Relaxed surfaces of Li2TiN2 (P-3m1)

Miller indices refer to the conventional cell with roughly a = 3.1 Å, c = 5.2 Å. A slab's termination, or an adsorbate's site, needn't be the most stable one. Unless it was free, the lattice is the bulk crystal's, which may come from another functional.

A (0001) slab (6 Li, 6 N and 3 Ti atoms), relaxed in r2SCAN:
15
Lattice="3.0646 0 0 -1.5323 2.654 0 0 0 29.4213" pbc="T T F"
Li 1.532 0.885 7.337
N 0 1.769 8.215
Ti 0 0 9.344
N 1.532 0.885 10.484
Li 0 1.769 11.333
Li 1.532 0.885 12.721
N 0 1.769 13.572
Ti 0 0 14.711
N 1.532 0.885 15.849
Li 0 1.769 16.7
Li 1.532 0.885 18.089
N 0 1.769 18.938
Ti 0 0 20.077
N 1.532 0.885 21.206
Li 0 1.769 22.084
